Relaxed surfaces of Li3Pd5 (Cmmm)

Miller indices refer to the conventional cell with roughly a = 7.5 Å, b = 7.7 Å, c = 4.0 Å. A slab's termination, or an adsorbate's site, needn't be the most stable one. Unless it was free, the lattice is the bulk crystal's, which may come from another functional.

A (221) slab with OH added as an adsorbate (1 H, 24 Li, 1 O and 40 Pd atoms), relaxed in RPBE with the first 32 atoms held:
66
Lattice="-10.9192 0 0 5.3619 -9.6879 0 0 0 21.1661" pbc="T T F"
Li -5.462 -3.35 5.942
Li -0.002 -3.35 5.942
Li -9.428 -0.806 5.901
Li -3.968 -0.806 5.901
Pd -5.494 -8.172 6.02
Pd -2.769 -8.19 5.953
Pd -0.035 -8.172 6.02
Pd 2.691 -8.19 5.953
Li -6.913 -5.834 6.035
Pd -4.149 -5.756 6.015
Li -1.453 -5.834 6.035
Pd 1.31 -5.756 6.015
Pd -8.209 -3.28 5.973
Pd -2.75 -3.28 5.973
Pd -6.732 -0.916 6.118
Pd -1.272 -0.916 6.118
Pd -4.206 -2.365 8.146
Pd 1.254 -2.365 8.146
Pd -2.855 -9.662 8.248
Li -0.114 -9.683 8.223
Pd 2.605 -9.662 8.248
Li 5.346 -9.683 8.223
Li -4.074 -7.242 8.154
Li 1.386 -7.242 8.154
Pd -8.222 -4.829 8.214
Pd -5.493 -4.839 8.219
Pd -2.762 -4.829 8.214
Pd -0.033 -4.839 8.219
Pd -6.815 -7.306 8.265
Pd -1.356 -7.306 8.265
Li -6.942 -2.47 8.275
Li -1.483 -2.47 8.275
Pd -4.283 -8.772 10.409
Pd 1.169 -8.756 10.397
Pd -2.784 -6.399 10.434
Li -4.091 -3.908 10.384
Li 1.368 -3.921 10.443
Pd -8.254 -1.56 10.446
Pd -5.525 -1.541 10.439
Pd -2.802 -1.532 10.441
Li -1.569 -8.83 10.512
Li 3.893 -8.831 10.519
Li -5.536 -6.393 10.456
Li -0.103 -6.368 10.516
Pd 2.645 -6.395 10.451
Pd -6.82 -4.023 10.513
Pd -1.398 -3.988 10.504
Pd -0.062 -1.568 10.475
Pd -4.246 -5.482 12.557
Pd 1.266 -5.531 12.638
Li -9.55 -0.572 12.635
Pd -6.863 -0.64 12.641
Li -4.103 -0.563 12.634
Pd -0.125 -7.954 12.66
Pd -5.58 -7.923 12.662
Pd -2.846 -7.884 12.711
Pd 2.629 -7.923 12.689
Pd -8.213 -3.105 12.692
Pd -2.885 -3.069 12.656
Li -5.56 -3.04 12.728
Pd -1.398 -0.653 12.657
Li -7.003 -5.599 12.775
Li -0.175 -3.098 13.025
Li -1.541 -5.543 13.177
O -0.179 -4.611 14.07
H 0.17 -4.766 14.958

A (221) slab with OH added as an adsorbate (1 H, 24 Li, 1 O and 40 Pd atoms), relaxed in RPBE with the first 32 atoms held:
66
Lattice="-10.9192 0 0 5.3619 -9.6879 0 0 0 21.1661" pbc="T T F"
Li -5.462 -3.35 5.942
Li -0.002 -3.35 5.942
Li -9.428 -0.806 5.901
Li -3.968 -0.806 5.901
Pd -5.494 -8.172 6.02
Pd -2.769 -8.19 5.953
Pd -0.035 -8.172 6.02
Pd 2.691 -8.19 5.953
Li -6.913 -5.834 6.035
Pd -4.149 -5.756 6.015
Li -1.453 -5.834 6.035
Pd 1.31 -5.756 6.015
Pd -8.209 -3.28 5.973
Pd -2.75 -3.28 5.973
Pd -6.732 -0.916 6.118
Pd -1.272 -0.916 6.118
Pd -4.206 -2.365 8.146
Pd 1.254 -2.365 8.146
Pd -2.855 -9.662 8.248
Li -0.114 -9.683 8.223
Pd 2.605 -9.662 8.248
Li 5.346 -9.683 8.223
Li -4.074 -7.242 8.154
Li 1.386 -7.242 8.154
Pd -8.222 -4.829 8.214
Pd -5.493 -4.839 8.219
Pd -2.762 -4.829 8.214
Pd -0.033 -4.839 8.219
Pd -6.815 -7.306 8.265
Pd -1.356 -7.306 8.265
Li -6.942 -2.47 8.275
Li -1.483 -2.47 8.275
Pd -4.301 -8.774 10.4
Pd 1.182 -8.797 10.444
Li -5.542 -6.387 10.448
Pd -2.799 -6.415 10.413
Li -0.075 -6.401 10.442
Pd 2.667 -6.413 10.419
Li -4.078 -3.911 10.411
Li 1.391 -3.917 10.392
Pd -5.528 -1.537 10.429
Li -1.566 -8.835 10.518
Li 3.885 -8.835 10.516
Pd -6.809 -4.006 10.534
Pd -1.353 -4.027 10.511
Pd -2.794 -1.561 10.468
Pd -0.064 -1.557 10.454
Pd -8.254 -1.532 10.47
Pd 1.189 -5.488 12.546
Pd -5.615 -7.908 12.647
Pd -0.158 -7.884 12.639
Pd -4.258 -5.499 12.557
Pd -2.886 -7.922 12.676
Pd 2.588 -7.89 12.716
Pd -2.727 -3.163 12.686
Pd -8.318 -3.13 12.681
Li -0.087 -3.063 12.734
Li -9.581 -0.564 12.654
Pd -6.894 -0.646 12.73
Pd -1.395 -0.634 12.652
Li -7.04 -5.591 12.768
Li -1.571 -5.607 12.768
Li -5.528 -3.041 12.936
Li -4.099 -0.601 12.889
O -5.256 -1.568 13.993
H -5.451 -1.419 14.928

A (221) slab (24 Li and 40 Pd atoms), relaxed in RPBE with the first 32 atoms held:
64
Lattice="-10.9192 0 0 5.3619 -9.6879 0 0 0 21.1661" pbc="T T F"
Li -5.462 -3.35 5.942
Li -0.002 -3.35 5.942
Li -9.428 -0.806 5.901
Li -3.968 -0.806 5.901
Pd -5.494 -8.172 6.02
Pd -2.769 -8.19 5.953
Pd -0.035 -8.172 6.02
Pd 2.691 -8.19 5.953
Li -6.913 -5.834 6.035
Pd -4.149 -5.756 6.015
Li -1.453 -5.834 6.035
Pd 1.31 -5.756 6.015
Pd -8.209 -3.28 5.973
Pd -2.75 -3.28 5.973
Pd -6.732 -0.916 6.118
Pd -1.272 -0.916 6.118
Pd -4.206 -2.365 8.146
Pd 1.254 -2.365 8.146
Pd -2.855 -9.662 8.248
Li -0.114 -9.683 8.223
Pd 2.605 -9.662 8.248
Li 5.346 -9.683 8.223
Li -4.074 -7.242 8.154
Li 1.386 -7.242 8.154
Pd -8.222 -4.829 8.214
Pd -5.493 -4.839 8.219
Pd -2.762 -4.829 8.214
Pd -0.033 -4.839 8.219
Pd -6.815 -7.306 8.265
Pd -1.356 -7.306 8.265
Li -6.942 -2.47 8.275
Li -1.483 -2.47 8.275
Pd -4.292 -8.769 10.412
Pd 1.167 -8.769 10.412
Pd -2.799 -6.411 10.424
Li -0.083 -6.392 10.449
Pd 2.659 -6.41 10.423
Li -4.075 -3.914 10.395
Li 1.386 -3.915 10.395
Li -1.581 -8.829 10.521
Li 3.88 -8.828 10.52
Li -5.543 -6.39 10.451
Pd -6.814 -4.019 10.524
Pd -1.353 -4.019 10.526
Pd -8.257 -1.555 10.457
Pd -2.797 -1.555 10.456
Pd -5.526 -1.544 10.455
Pd -0.066 -1.544 10.454
Pd -4.282 -5.472 12.556
Pd 1.176 -5.47 12.556
Li -9.567 -0.549 12.649
Li -4.109 -0.549 12.65
Pd -5.622 -7.9 12.652
Pd -2.887 -7.883 12.725
Pd -0.163 -7.901 12.651
Pd 2.572 -7.88 12.722
Pd -8.269 -3.104 12.697
Pd -2.813 -3.103 12.693
Li -5.56 -3.033 12.74
Li -0.099 -3.029 12.739
Pd -6.875 -0.626 12.658
Pd -1.417 -0.625 12.657
Li -7.05 -5.579 12.782
Li -1.589 -5.58 12.786
